Relaxed point defects in LiSb3O8 (Immm)

Each is one defect in a periodic cell, named by the atoms that it adds and removes. Nearby atoms may have rearranged, and its site needn't be the most stable one. Unless it was free, the lattice is the bulk crystal's, which may come from another functional.

Li in place of one O atom (Li9O63Sb24, charge +1), loosely relaxed in r2SCAN:
96
Lattice="6.7036 -6.4661 -6.181 -6.7036 -6.4661 -6.181 6.7036 6.4661 -6.181" pbc="T T T"
O 6.775 -5.202 -16.981
O 4.647 -6.483 -15.495
Li 10.05 -3.225 -15.437
O 6.697 -5.202 -13.981
Sb 6.732 -3.245 -13.993
O 3.381 -8.412 -13.874
O 3.406 -4.506 -13.896
O 10.03 -1.966 -13.851
Sb 3.401 -6.466 -13.843
O 3.136 -1.936 -13.725
O 1.278 -9.667 -12.363
Sb 3.365 -9.639 -12.362
Li 0.01 -6.482 -12.363
O 2.094 -6.436 -12.364
O 4.703 -6.45 -12.362
O 1.254 -3.295 -12.363
Sb 3.421 -3.324 -12.361
O 7.975 -3.26 -12.363
O 5.459 -3.223 -12.362
Li 1.459 -1.383 -12.371
O 4.783 -0.025 -12.362
Li 6.756 -0.003 -12.363
O 11.308 -0.022 -12.361
O 3.143 -1.942 -10.995
O 3.379 -8.412 -10.851
Sb 3.4 -6.467 -10.882
O 10.028 -1.967 -10.873
O 0.14 -1.273 -10.855
Sb 3.406 0.046 -10.926
Sb 10.014 -0.006 -10.888
O 0.003 -7.735 -10.77
O -0.033 -5.221 -10.767
O 3.403 -4.509 -10.828
O 6.728 -1.283 -10.762
O 6.683 1.269 -10.753
Sb 0.01 -9.69 -10.748
O 6.7 -5.202 -10.743
Sb -0.021 -3.276 -10.736
Sb 6.734 -3.246 -10.733
O -1.303 -9.702 -9.274
O 1.327 -9.704 -9.286
Sb 0.008 -6.481 -9.271
O 2.092 -6.46 -9.284
O 1.304 -3.263 -9.28
O -1.318 -3.189 -9.279
Li 3.333 -3.22 -9.255
O 5.403 -3.237 -9.272
O 8.03 -3.239 -9.256
Li 10.049 -3.225 -9.287
Sb 0.042 -0.006 -9.294
O 4.611 -0.025 -9.305
Sb 6.708 -0.015 -9.274
O 8.795 0.007 -9.259
O 8.007 3.202 -9.26
O -2.089 -6.493 -9.243
O 4.648 -6.484 -9.23
O 2.098 0.011 -9.248
O 0.02 -7.749 -7.783
O -0.024 -5.197 -7.792
Sb 0.005 -3.235 -7.802
Sb 6.712 -3.225 -7.796
O 0.009 -1.273 -7.808
O 6.703 -1.27 -7.775
O 6.666 1.243 -7.777
Sb 6.68 3.189 -7.808
Sb 3.314 -6.472 -7.656
O 6.773 -5.203 -7.743
O 3.349 -4.512 -7.672
O 3.355 -1.973 -7.676
Sb 3.343 -0.007 -7.65
O 3.374 1.959 -7.676
Sb -3.286 -6.42 -7.621
O -3.362 -4.461 -7.64
O 2.012 -6.459 -6.183
Li 6.378 -6.279 -6.18
O 5.446 -3.261 -6.181
O -1.252 -3.215 -6.181
O 1.266 -3.234 -6.182
Sb 3.352 -3.239 -6.181
Li 0.023 0.001 -6.181
O 2.033 0 -6.183
O 4.656 -0.016 -6.18
Sb 3.348 3.225 -6.181
O 5.431 3.245 -6.181
O -3.362 -4.459 -4.723
O 3.347 -4.512 -4.691
O 3.353 -1.973 -4.687
Sb 3.34 -0.007 -4.714
O 3.372 1.958 -4.687
Sb 0.008 -3.235 -4.56
O 0.013 -1.273 -4.554
O -1.317 -3.19 -3.086
Li 3.331 -3.22 -3.108
Sb 0.042 -0.006 -3.068
O 2.1 0.011 -3.11
O 0.136 -1.275 -1.509

Li in place of one O atom (Li9O63Sb24, charge +3), loosely relaxed in r2SCAN:
96
Lattice="6.7036 -6.4661 -6.181 -6.7036 -6.4661 -6.181 6.7036 6.4661 -6.181" pbc="T T T"
O 6.798 -5.207 -16.976
O 4.65 -6.478 -15.482
Li 10.028 -3.205 -15.417
O 6.712 -5.201 -13.984
Sb 6.717 -3.238 -13.997
O 3.387 -8.435 -13.871
O 3.408 -4.465 -13.889
O 10.035 -1.971 -13.854
Sb 3.428 -6.459 -13.836
O 3.039 -1.789 -13.69
O 1.287 -9.69 -12.363
Sb 3.345 -9.651 -12.363
Li 0.022 -6.484 -12.362
O 2.123 -6.425 -12.364
O 4.728 -6.447 -12.362
O 1.266 -3.26 -12.363
Sb 3.384 -3.286 -12.362
O 5.415 -3.17 -12.362
O 7.947 -3.238 -12.363
Sb 10.041 -3.241 -12.363
Li 1.387 -1.376 -12.365
Li 6.795 -0.004 -12.362
O 11.322 -0.037 -12.361
O 3.042 -1.792 -11.03
O 3.385 -8.435 -10.854
Sb 3.426 -6.46 -10.89
O 10.031 -1.971 -10.872
Sb 10.034 -0.013 -10.895
O 0.059 -7.74 -10.793
O 0.015 -5.219 -10.791
O 3.407 -4.466 -10.836
O 0.118 -1.273 -10.841
Sb 0.017 -9.69 -10.747
O 6.715 -5.201 -10.741
Sb -0.034 -3.28 -10.731
Sb 6.719 -3.238 -10.729
O 6.661 -1.265 -10.747
Sb 3.597 0.038 -10.712
O 6.622 1.249 -10.735
O -1.997 -6.504 -9.385
O -1.311 -9.696 -9.283
O 1.323 -9.686 -9.275
Sb 0.096 -6.482 -9.308
O 2.133 -6.456 -9.293
O 1.298 -3.278 -9.281
O -1.333 -3.209 -9.27
O 5.393 -3.231 -9.262
O 8.026 -3.22 -9.267
Li 10.028 -3.204 -9.309
Sb 0.035 -0.007 -9.292
O 2.154 0.012 -9.272
O 8.836 0.01 -9.25
O 8.002 3.188 -9.26
O 4.651 -6.479 -9.244
Li 3.319 -3.27 -9.215
O 4.707 -0.037 -9.16
Sb 6.799 -0.016 -9.236
O -0.045 -7.731 -7.796
Sb -3.104 -6.427 -7.831
O -0.086 -5.217 -7.809
Sb 0.002 -3.243 -7.803
Sb 6.719 -3.224 -7.797
O 0.033 -1.276 -7.81
O 6.76 -1.274 -7.751
O 6.716 1.247 -7.752
Sb 6.667 3.186 -7.813
O 6.796 -5.208 -7.748
O 3.356 -4.521 -7.669
O 3.325 -1.975 -7.672
O 3.358 1.949 -7.671
Sb 3.333 -6.48 -7.65
O -3.489 -4.57 -7.607
Sb 3.326 -0.014 -7.607
O -2.067 -6.464 -6.18
O 2.019 -6.466 -6.183
Li 6.36 -6.223 -6.18
O -1.286 -3.263 -6.181
O 1.247 -3.265 -6.182
O 5.453 -3.263 -6.181
Sb 3.353 -3.248 -6.182
Li 0.017 0.002 -6.181
O 1.995 0.001 -6.183
O 4.657 -0.031 -6.179
O 5.435 3.235 -6.181
O -3.495 -4.573 -4.76
Sb 3.322 -0.014 -4.755
O 3.352 -4.521 -4.694
O 3.322 -1.976 -4.691
O 3.355 1.949 -4.692
Sb 0.004 -3.243 -4.56
O 0.036 -1.276 -4.553
Li 3.318 -3.272 -3.149
O -1.332 -3.209 -3.096
Sb 0.035 -0.007 -3.071
O 2.154 0.013 -3.089
O 0.116 -1.273 -1.521

Li in place of one O atom (Li9O63Sb24, charge -1), loosely relaxed in r2SCAN:
96
Lattice="6.7036 -6.4661 -6.181 -6.7036 -6.4661 -6.181 6.7036 6.4661 -6.181" pbc="T T T"
O 4.503 -6.423 -15.423
Sb 6.689 -6.391 -15.432
Li 3.366 -3.25 -15.441
Li 10.005 -3.232 -15.423
O 5.36 -3.273 -15.312
O 8.028 -3.181 -15.275
O 3.481 -8.411 -13.899
Sb 6.686 -3.247 -13.883
Sb 3.329 -6.458 -13.813
O 3.284 -4.506 -13.818
O 3.385 -1.989 -13.835
O 10.131 -1.941 -13.82
O 6.715 -5.161 -13.744
Li 1.423 -11.417 -12.627
O 1.36 -9.547 -12.581
Sb 3.382 -9.622 -12.393
O 1.257 -3.248 -12.378
Li -0.014 -6.521 -12.334
O 2.028 -6.539 -12.342
O 4.643 -6.439 -12.331
Sb 3.327 -3.25 -12.331
O 5.398 -3.225 -12.281
O 7.981 -3.167 -12.284
Sb 10.046 -3.225 -12.336
O 2.033 -0.137 -12.34
O 8.738 -0.037 -12.345
Sb 3.341 -6.473 -10.867
O 10.095 -1.953 -10.854
Sb 3.377 -0.02 -10.851
Sb 10.017 0.013 -10.856
O 3.396 -8.434 -10.841
O 0.023 -5.248 -10.754
O 3.284 -4.519 -10.842
O 3.372 -1.975 -10.849
O -0.064 -1.382 -10.781
O 6.65 -1.25 -10.758
O 6.741 1.297 -10.787
O -0.029 -7.797 -10.693
O 6.735 -5.184 -10.719
Sb -0.023 -3.289 -10.736
Sb 6.69 -3.21 -10.724
Sb 0 -9.808 -10.639
O -2.09 -6.455 -9.258
O 5.354 -3.26 -9.287
O 1.305 -3.25 -9.275
Li 3.312 -3.236 -9.261
O 7.982 -3.166 -9.262
Li 10.037 -3.24 -9.271
Sb 6.697 0.038 -9.291
O 8.732 -0.008 -9.259
O 4.654 0.074 -9.278
O 5.379 3.187 -9.29
Sb 0.009 -6.509 -9.241
O 2.094 -6.509 -9.248
O 4.624 -6.428 -9.243
Sb 6.704 -6.45 -9.249
O -1.33 -3.327 -9.248
O 2.183 -0.012 -9.248
O 0.025 -5.201 -7.771
Sb 0.005 -3.224 -7.813
Sb 6.635 -3.135 -7.811
O -0.033 -1.271 -7.785
O 6.618 -1.201 -7.804
O 6.725 1.273 -7.768
Sb 6.684 3.207 -7.807
O -0.072 -7.726 -7.713
O 6.76 -5.167 -7.735
O 3.27 -4.51 -7.681
O 3.297 -1.94 -7.692
Sb -3.299 -6.522 -7.646
Sb 3.349 -6.453 -7.626
O -3.498 -4.565 -7.616
Sb 3.36 0.013 -7.633
O 3.347 1.975 -7.642
O 5.336 -3.154 -6.327
Li 0.012 -6.452 -6.176
O -1.272 -3.26 -6.171
O 1.255 -3.2 -6.175
Sb 3.356 -3.211 -6.203
Li -0.004 -0.009 -6.151
O 2.042 -0.006 -6.159
O 4.661 0.009 -6.156
O 5.419 3.169 -6.2
Li 6.508 6.08 -6.184
O -2.04 -6.426 -6.149
O 4.658 -6.387 -6.134
O -3.56 -4.514 -4.782
O 3.308 -4.484 -4.699
O 3.346 -1.963 -4.675
Sb 3.34 -0.006 -4.693
O 3.332 1.959 -4.663
Sb 0.013 -3.215 -4.555
O -0.029 -1.257 -4.558
O 1.31 -3.202 -3.077
O 2.084 -0.037 -3.053
O -0.06 -1.29 -1.612

Li in place of one O atom (Li9O63Sb24, charge +2, atomic moments summing to 0.7 μB), loosely relaxed in r2SCAN:
96
Lattice="6.7036 -6.4661 -6.181 -6.7036 -6.4661 -6.181 6.7036 6.4661 -6.181" pbc="T T T"
O 6.791 -5.203 -16.978
O 4.652 -6.483 -15.49
Li 10.037 -3.215 -15.427
O 6.702 -5.201 -13.983
Sb 6.722 -3.241 -13.996
O 3.382 -8.422 -13.874
O 3.41 -4.488 -13.895
O 10.032 -1.968 -13.851
Sb 3.417 -6.463 -13.841
O 3.079 -1.865 -13.704
O 1.28 -9.674 -12.363
Sb 3.353 -9.643 -12.362
Li 0.018 -6.482 -12.363
O 4.717 -6.452 -12.362
O 2.111 -6.427 -12.364
O 1.256 -3.277 -12.363
Sb 3.399 -3.308 -12.362
O 5.437 -3.197 -12.362
O 7.96 -3.249 -12.363
Sb 10.046 -3.241 -12.362
Li 1.42 -1.386 -12.367
O 4.708 -0.009 -12.361
Li 6.782 -0.002 -12.362
O 11.32 -0.033 -12.361
O 3.081 -1.87 -11.017
O 3.38 -8.421 -10.851
Sb 3.415 -6.463 -10.885
O 10.029 -1.968 -10.874
Sb 10.029 -0.011 -10.891
O 0.037 -7.737 -10.782
O -0.007 -5.22 -10.78
O 3.408 -4.489 -10.83
O 0.131 -1.274 -10.846
O 6.689 -1.273 -10.756
Sb 3.5 0.041 -10.81
Sb 0.016 -9.689 -10.746
O 6.705 -5.201 -10.742
Sb -0.03 -3.278 -10.733
Sb 6.725 -3.241 -10.729
O 6.647 1.258 -10.745
O -1.308 -9.697 -9.281
O 1.325 -9.692 -9.276
O -2.041 -6.496 -9.314
Sb 0.059 -6.481 -9.291
O 2.114 -6.456 -9.286
O 1.299 -3.276 -9.279
O -1.327 -3.201 -9.273
O 5.396 -3.231 -9.266
O 8.028 -3.226 -9.265
Li 10.037 -3.215 -9.298
Sb 0.039 -0.006 -9.293
O 2.124 0.012 -9.256
Sb 6.76 -0.015 -9.254
O 8.816 0.01 -9.257
O 8.003 3.19 -9.261
O 4.653 -6.483 -9.236
Li 3.323 -3.25 -9.233
O 4.66 -0.03 -9.234
O -0.019 -7.739 -7.788
O -0.06 -5.209 -7.799
Sb 0.003 -3.24 -7.802
Sb 6.717 -3.223 -7.798
O 0.023 -1.276 -7.809
O 6.737 -1.271 -7.763
O 6.692 1.245 -7.764
Sb 6.671 3.188 -7.811
Sb 3.329 -6.477 -7.654
Sb -3.194 -6.425 -7.736
O 6.788 -5.204 -7.747
O 3.359 -4.518 -7.669
O 3.336 -1.974 -7.673
O 3.369 1.953 -7.672
O -3.439 -4.512 -7.621
Sb 3.336 -0.011 -7.628
O 2.022 -6.459 -6.183
Li 6.369 -6.239 -6.181
O 1.257 -3.254 -6.182
O 5.45 -3.26 -6.181
O -1.27 -3.239 -6.181
Sb 3.354 -3.245 -6.181
Li 0.02 0.001 -6.181
O 2.015 0.004 -6.183
O 4.657 -0.028 -6.18
O 5.43 3.24 -6.181
O -3.44 -4.51 -4.742
O 3.355 -4.518 -4.694
O 3.333 -1.974 -4.69
Sb 3.332 -0.011 -4.735
O 3.366 1.953 -4.69
Sb 0.006 -3.24 -4.56
O 0.027 -1.275 -4.554
Li 3.322 -3.252 -3.132
O -1.326 -3.199 -3.092
Sb 0.039 -0.007 -3.069
O 2.127 0.012 -3.103
O 0.129 -1.275 -1.516

Li in place of one Sb atom (Li9O64Sb23, charge -4), loosely relaxed in r2SCAN:
96
Lattice="6.7036 -6.4661 -6.181 -6.7036 -6.4661 -6.181 6.7036 6.4661 -6.181" pbc="T T T"
O 6.628 -5.196 -16.933
O 4.624 -6.466 -15.446
O 8.019 -3.279 -15.449
Li 3.351 -3.216 -15.43
Sb 6.702 -3.237 -13.986
O 6.637 -5.187 -13.949
O 3.356 -1.99 -13.906
O 10.058 -1.96 -13.853
O 3.353 -8.436 -13.82
Sb 3.352 -6.466 -13.829
O 3.351 -4.496 -13.82
O 1.227 -9.692 -12.377
O 2.034 -6.468 -12.37
O 4.672 -6.465 -12.37
Li 6.702 -6.466 -12.365
O 1.228 -3.239 -12.377
O 5.477 -3.24 -12.376
O 7.981 -3.237 -12.36
O 8.753 -0.001 -12.354
O 11.358 0.002 -12.352
Sb 3.353 -3.159 -12.338
O 3.354 -8.395 -10.871
Sb 3.353 -6.467 -10.896
O 3.352 -4.538 -10.87
O 3.347 -1.982 -10.916
O 10.056 -1.965 -10.867
Li 3.339 0.005 -10.899
Sb 10.054 0 -10.869
O 0.035 -7.745 -10.766
O 0.037 -5.187 -10.766
O 6.671 -5.187 -10.766
Sb 6.687 -3.217 -10.751
O -0.076 -1.27 -10.752
O 6.783 -1.271 -10.753
O 6.784 1.271 -10.752
Sb 0.019 -9.715 -10.748
Sb 0.021 -3.217 -10.749
O -1.303 -9.659 -9.285
O -2.074 -6.466 -9.304
Sb -0.039 -6.467 -9.271
O 2.078 -6.467 -9.261
O 4.628 -6.466 -9.26
O -1.302 -3.275 -9.285
O 8.007 -3.274 -9.283
O 1.315 -3.186 -9.268
O 5.39 -3.187 -9.271
Li 3.352 -3.138 -9.343
Sb 0.104 0 -9.263
Sb 6.596 0 -9.264
O 8.784 -0.001 -9.264
Li 3.352 3.138 -9.343
O 5.389 3.185 -9.271
Li -3.351 -3.25 -9.249
O 2.04 -0.001 -9.176
O 4.662 0 -9.178
O 0.091 -7.751 -7.8
O 0.092 -5.183 -7.801
O 6.613 -5.182 -7.8
Sb -0.001 -3.23 -7.804
Sb 6.703 -3.229 -7.805
O -0.069 -1.279 -7.769
O 6.77 -1.279 -7.769
O 6.77 1.279 -7.77
Sb 6.703 3.229 -7.804
Sb 3.353 -6.466 -7.656
O -3.348 -4.477 -7.725
O 3.352 -4.506 -7.673
O 3.354 -1.982 -7.654
Sb 3.353 0 -7.725
O 3.352 1.981 -7.655
Sb -3.344 -6.467 -7.444
O -4.784 -6.467 -6.284
O -1.913 -6.467 -6.277
Li -6.631 -6.466 -6.185
Li -0.06 -6.466 -6.186
Sb -3.351 -3.308 -6.157
O -1.228 -3.228 -6.195
O 1.277 -3.229 -6.179
Sb 3.352 -3.232 -6.181
O 5.428 -3.23 -6.177
O 2.055 -0.001 -6.188
O 4.649 0.001 -6.185
Li 6.706 0 -6.185
Sb 3.353 3.231 -6.182
O 5.427 3.228 -6.176
O -3.356 -4.485 -4.735
O 3.35 -4.501 -4.686
O 3.352 -1.973 -4.692
Sb 3.352 0 -4.702
O 3.35 1.973 -4.692
Sb -0.017 -3.249 -4.569
O -0.034 -1.279 -4.585
O 1.302 -3.19 -3.102
Sb 0.043 0 -3.089
O 2.078 -0.001 -3.122
O -0.093 -1.284 -1.619

Li in place of one Sb atom (Li9O64Sb23, charge -3, atomic moments summing to 0.8 μB), loosely relaxed in r2SCAN:
96
Lattice="6.7036 -6.4661 -6.181 -6.7036 -6.4661 -6.181 6.7036 6.4661 -6.181" pbc="T T T"
O 6.646 -5.196 -16.938
O 8.018 -3.263 -15.453
O 4.626 -6.466 -15.446
Sb 6.705 -3.24 -13.986
O 6.643 -5.187 -13.949
O 3.357 -1.969 -13.892
O 10.058 -1.959 -13.854
O 3.353 -8.441 -13.83
Sb 3.353 -6.466 -13.837
O 3.352 -4.492 -13.83
O 1.236 -9.694 -12.375
O 2.039 -6.467 -12.37
O 4.665 -6.465 -12.369
Li 6.701 -6.466 -12.366
O 1.236 -3.237 -12.375
O 5.469 -3.24 -12.374
O 7.978 -3.233 -12.361
Li 0.038 0 -12.358
Li 6.671 0 -12.358
O 8.752 -0.001 -12.352
O 11.36 0.001 -12.35
Sb 3.353 -3.189 -12.342
O 3.356 -1.949 -10.959
O 3.352 -8.401 -10.865
Sb 3.352 -6.466 -10.891
O 3.351 -4.532 -10.865
O 10.056 -1.967 -10.867
Li 3.345 0 -10.86
Sb 10.056 0 -10.868
O 0.022 -7.743 -10.764
O 0.024 -5.189 -10.764
O 6.682 -5.189 -10.764
O -0.059 -1.27 -10.757
O 6.764 -1.27 -10.757
O 6.765 1.27 -10.757
Sb 0.011 -9.713 -10.749
Sb 0.012 -3.219 -10.748
Sb 6.694 -3.219 -10.749
Li -3.351 -9.679 -9.259
O -1.306 -9.667 -9.281
O -2.082 -6.465 -9.287
Sb -0.028 -6.466 -9.272
O 2.077 -6.467 -9.259
O 4.627 -6.466 -9.26
Li -3.351 -3.254 -9.26
O -1.306 -3.268 -9.281
O 8.011 -3.267 -9.279
O 1.315 -3.201 -9.272
O 5.391 -3.201 -9.274
Li 3.353 -3.113 -9.344
Sb 0.107 0 -9.261
Sb 6.596 0 -9.262
O 8.783 -0.001 -9.265
Li 3.353 3.112 -9.344
O 5.391 3.2 -9.274
O 2.045 -0.001 -9.183
O 4.658 0 -9.184
O 0.051 -7.746 -7.789
O 0.053 -5.187 -7.789
O 6.65 -5.187 -7.79
Sb 0.002 -3.227 -7.805
Sb 6.702 -3.227 -7.805
O -0.063 -1.279 -7.769
O 6.765 -1.279 -7.769
O 6.766 1.279 -7.769
Sb 6.702 3.227 -7.805
O -3.348 -4.497 -7.711
O 3.352 -4.508 -7.673
O 3.354 -1.982 -7.656
Sb 3.352 0 -7.722
O 3.352 1.982 -7.656
Sb 3.353 -6.466 -7.65
Sb -3.354 -6.466 -7.522
O -4.75 -6.467 -6.247
O -1.953 -6.465 -6.243
Sb -3.351 -3.278 -6.161
O -1.234 -3.229 -6.194
O 1.274 -3.232 -6.18
Sb 3.352 -3.232 -6.183
O 5.431 -3.233 -6.179
O 2.051 -0.001 -6.188
O 4.653 0.001 -6.187
Li 6.707 0 -6.185
Sb 3.353 3.232 -6.184
O 5.431 3.231 -6.179
O -3.349 -4.517 -4.779
O 3.351 -4.5 -4.686
O 3.352 -1.97 -4.69
Sb 3.352 0 -4.715
O 3.351 1.97 -4.69
Sb -0.009 -3.247 -4.568
O -0.022 -1.277 -4.584
O 1.307 -3.198 -3.098
Sb 0.028 -0.001 -3.091
O 2.082 -0.001 -3.108
O -0.055 -1.28 -1.609

Sb in place of one O atom (Li8O63Sb25, charge +1), loosely relaxed in r2SCAN:
96
Lattice="6.7036 -6.4661 -6.181 -6.7036 -6.4661 -6.181 6.7036 6.4661 -6.181" pbc="T T T"
O 4.514 -6.402 -15.438
O 5.393 -3.253 -15.302
Sb 6.705 -6.282 -15.248
O 8.079 -3.11 -15.196
O 3.481 -8.403 -13.891
Sb 6.679 -3.162 -13.864
Sb 3.352 -6.453 -13.814
O 3.318 -4.488 -13.831
O 3.389 -1.939 -13.829
O 6.733 -5.096 -13.669
O 10.29 -1.902 -13.736
O 1.39 -9.636 -12.569
Sb 3.374 -9.673 -12.412
O 2.046 -6.506 -12.354
Sb 9.974 -3.304 -12.352
O 1.299 -3.231 -12.386
O 2.12 -0.045 -12.373
Li 0.017 -6.475 -12.338
O 4.673 -6.423 -12.345
Li 6.71 -6.443 -12.301
Sb 3.364 -3.232 -12.341
O 5.42 -3.172 -12.268
O 7.979 -3.111 -12.269
O 8.737 -0.047 -12.35
Sb 0.142 -12.522 -12.134
O 10.275 -1.908 -10.967
O -0.151 -1.381 -11.035
O 3.385 -8.434 -10.874
Sb 3.367 -6.471 -10.895
O 3.369 -1.935 -10.866
O 0.08 -5.225 -10.768
O 3.318 -4.502 -10.848
Sb 0.033 -3.295 -10.76
Sb 3.471 0.015 -10.827
Sb 9.971 0.054 -10.833
O 6.773 1.312 -10.76
O 0.004 -7.74 -10.706
O 6.739 -5.157 -10.746
Sb 6.689 -3.191 -10.695
O 6.667 -1.23 -10.747
Sb 0.093 -9.705 -10.599
Li -3.304 -9.679 -9.259
Li 3.375 -9.675 -9.266
Sb 0.012 -6.461 -9.252
O 2.092 -6.517 -9.277
O -2.059 -6.446 -9.305
O 4.628 -6.435 -9.252
O -1.278 -3.255 -9.293
Li -3.294 -3.204 -9.275
Li 3.341 -3.204 -9.275
O 1.323 -3.126 -9.3
O 8.025 -3.143 -9.271
O 2.218 0.005 -9.257
Sb 6.721 0.038 -9.272
O 8.745 -0.025 -9.256
O 5.396 -3.232 -9.238
O 4.701 0.072 -9.244
O 0.068 -5.152 -7.794
O 6.781 -5.162 -7.848
Sb 0.022 -3.186 -7.815
Sb 6.72 -3.093 -7.787
O 6.669 -1.175 -7.763
O 6.789 1.287 -7.783
Sb 6.75 3.205 -7.807
O -0.07 -7.658 -7.717
Sb -3.233 -6.464 -7.689
Sb 3.277 -6.419 -7.683
O -3.287 -4.527 -7.701
O 3.229 -4.49 -7.705
O 3.341 -1.938 -7.698
O -0.026 -1.236 -7.727
O 3.341 1.972 -7.682
Sb 3.387 0.005 -7.639
O 5.383 -3.248 -6.336
O -2.001 -6.426 -6.16
Li 0.007 -6.411 -6.17
O 4.64 -6.27 -6.185
O -1.244 -3.24 -6.182
O 1.285 -3.179 -6.188
Sb 3.39 -3.203 -6.216
O 2.055 0.009 -6.176
O 4.679 0.042 -6.162
O 5.442 3.093 -6.225
Li 5.131 4.91 -6.148
O -3.41 -4.5 -4.728
O 3.3 -4.469 -4.701
O 3.392 -1.961 -4.694
Sb 3.35 -0.012 -4.711
Sb 0.032 -3.21 -4.582
O -0.012 -1.25 -4.598
O 3.32 1.963 -4.65
O -1.267 -3.197 -3.087
O 1.334 -3.105 -3.085
Sb 0.007 0.003 -3.143
O 2.095 -0.032 -3.067
O -0.068 -1.186 -1.485

Sb in place of one O atom (Li8O63Sb25, charge +3), loosely relaxed in r2SCAN:
96
Lattice="6.7036 -6.4661 -6.181 -6.7036 -6.4661 -6.181 6.7036 6.4661 -6.181" pbc="T T T"
O 5.354 -3.316 -15.452
O 4.537 -6.46 -15.426
O 8.25 -3.124 -15.027
O 6.641 -5.218 -13.957
O 3.512 -8.401 -13.934
Sb 6.633 -3.243 -13.945
Sb 3.324 -6.462 -13.778
O 3.363 -4.513 -13.823
O 3.355 -1.97 -13.842
O 10.242 -1.908 -13.753
O 1.455 -9.609 -12.722
O 1.983 -6.46 -12.354
O 1.244 -3.241 -12.376
O 7.949 -3.248 -12.356
O 4.598 -6.554 -12.255
Li 6.684 -6.478 -12.303
O 5.399 -3.258 -12.343
Sb 3.315 -3.227 -12.35
Li 6.642 -0.038 -12.343
O 11.396 0.109 -12.191
O 3.015 -8.482 -10.928
O 3.277 -1.938 -10.883
Sb 3.278 0.013 -10.915
Sb -1.069 -10.986 -10.818
Sb 3.262 -6.406 -10.844
O 6.689 -5.223 -10.771
O 3.282 -4.473 -10.848
Sb 0.004 -3.259 -10.753
Sb 6.694 -3.255 -10.759
O 10.025 -2.02 -10.846
O 0.042 -1.262 -10.769
O 6.705 -1.283 -10.769
Sb 9.911 -0.114 -10.826
O 6.73 1.251 -10.769
Sb 1.14 -9.336 -10.722
O 0.138 -7.694 -10.716
O -0.016 -5.203 -10.736
O -2.106 -6.542 -9.315
O 4.587 -6.5 -9.283
O 5.352 -3.265 -9.321
O 7.996 -3.268 -9.301
O -1.296 -3.187 -9.277
O 1.304 -3.23 -9.264
Li 3.338 -3.213 -9.311
O 4.553 0.049 -9.325
Sb 6.63 -0.019 -9.278
O 2.033 0.095 -9.284
Sb -0.048 -6.452 -9.238
O 2.073 -6.49 -9.197
Sb -0.014 -0.161 -9.154
O 8.727 0.003 -9.227
Li 3.545 3.224 -9.156
O 8.016 3.165 -9.229
Sb 6.664 -3.254 -7.866
O -0.162 -7.759 -7.784
O 6.624 -5.232 -7.763
O -3.218 -4.553 -7.816
Sb 0 -3.293 -7.806
O 3.276 -1.921 -7.773
O 6.585 -1.296 -7.798
O 6.617 1.235 -7.773
Sb 6.655 3.185 -7.795
Sb -3.349 -6.494 -7.682
O -0.041 -5.227 -7.735
O 3.319 -4.495 -7.682
O 0.001 -1.336 -7.66
Sb 3.364 0.032 -7.663
O 3.487 1.971 -7.663
Sb 3.408 -6.437 -7.614
Sb -3.227 -3.283 -6.381
Sb 3.277 -3.141 -6.28
Li 6.793 6.183 -6.304
O 2.04 -6.45 -6.18
O -4.71 -6.413 -6.231
O -2.093 -6.397 -6.156
O -1.245 -3.258 -6.158
O 1.266 -3.307 -6.183
O 5.338 -3.301 -6.249
O 4.639 -0.104 -6.169
O 2.026 0.041 -6.225
Li 6.642 -0.009 -6.183
Sb 3.333 3.204 -6.172
O 5.436 3.232 -6.152
O -3.567 -4.43 -4.775
O 3.554 -4.507 -4.694
O 3.239 -1.994 -4.713
Sb 3.309 -0.016 -4.726
O 3.365 1.936 -4.695
O 0.04 -1.304 -4.591
Sb 0.046 -3.257 -4.539
O -1.311 -3.257 -3.136
Sb -0.011 -0.02 -3.11
O 2.069 -0.018 -3.092
Li 3.337 3.19 -3.148
Li 3.26 -3.169 -3.039
O -0.047 -1.321 -1.648
